Relaxed surfaces of Th3WN6 (Cmc21)

Miller indices refer to the conventional cell with roughly a = 9.4 Å, b = 11.8 Å, c = 5.8 Å. A slab's termination, or an adsorbate's site, needn't be the most stable one. Unless it was free, the lattice is the bulk crystal's, which may come from another functional.

A (110) slab (24 N, 12 Th and 4 W atoms), relaxed in r2SCAN:
40
Lattice="5.7477 0 0 0 7.6061 0 0 0 29.6785" pbc="T T F"
N 1.73 3.114 8.115
Th 2.476 0.837 8.282
N 1.599 6.313 8.29
W 2.337 4.711 8.893
N 4.148 4.809 9.323
N 4.121 0.894 9.756
Th 5.52 2.834 9.774
N 1.254 1.01 10.098
Th 5.657 6.63 10.349
N 1.362 4.548 10.49
Th 2.802 0.936 11.94
N 4.377 3.064 11.858
N 4.152 6.62 12.255
N 1.282 6.747 12.37
Th 2.673 4.871 12.489
N 1.465 2.716 13.265
W 5.321 2.841 13.442
N 4.432 1.36 14.112
Th 5.554 6.786 14.124
N 4.667 4.218 14.493
N 1.793 5.164 15.186
N 1.558 0.417 15.567
Th 2.68 2.596 15.555
W 2.447 6.542 16.236
N 4.339 6.666 16.414
Th 5.547 4.511 17.19
N 4.156 2.635 17.309
N 1.278 2.762 17.424
Th 5.675 0.84 17.738
N 1.504 6.319 17.82
N 4.236 4.834 19.189
Th 2.783 2.752 19.329
N 4.128 0.767 19.581
N 1.247 0.882 19.922
Th 2.646 6.548 19.904
N 1.274 4.574 20.355
W 5.211 4.672 20.785
Th 5.35 0.939 21.397
N 4.472 3.069 21.388
N 4.603 6.269 21.564
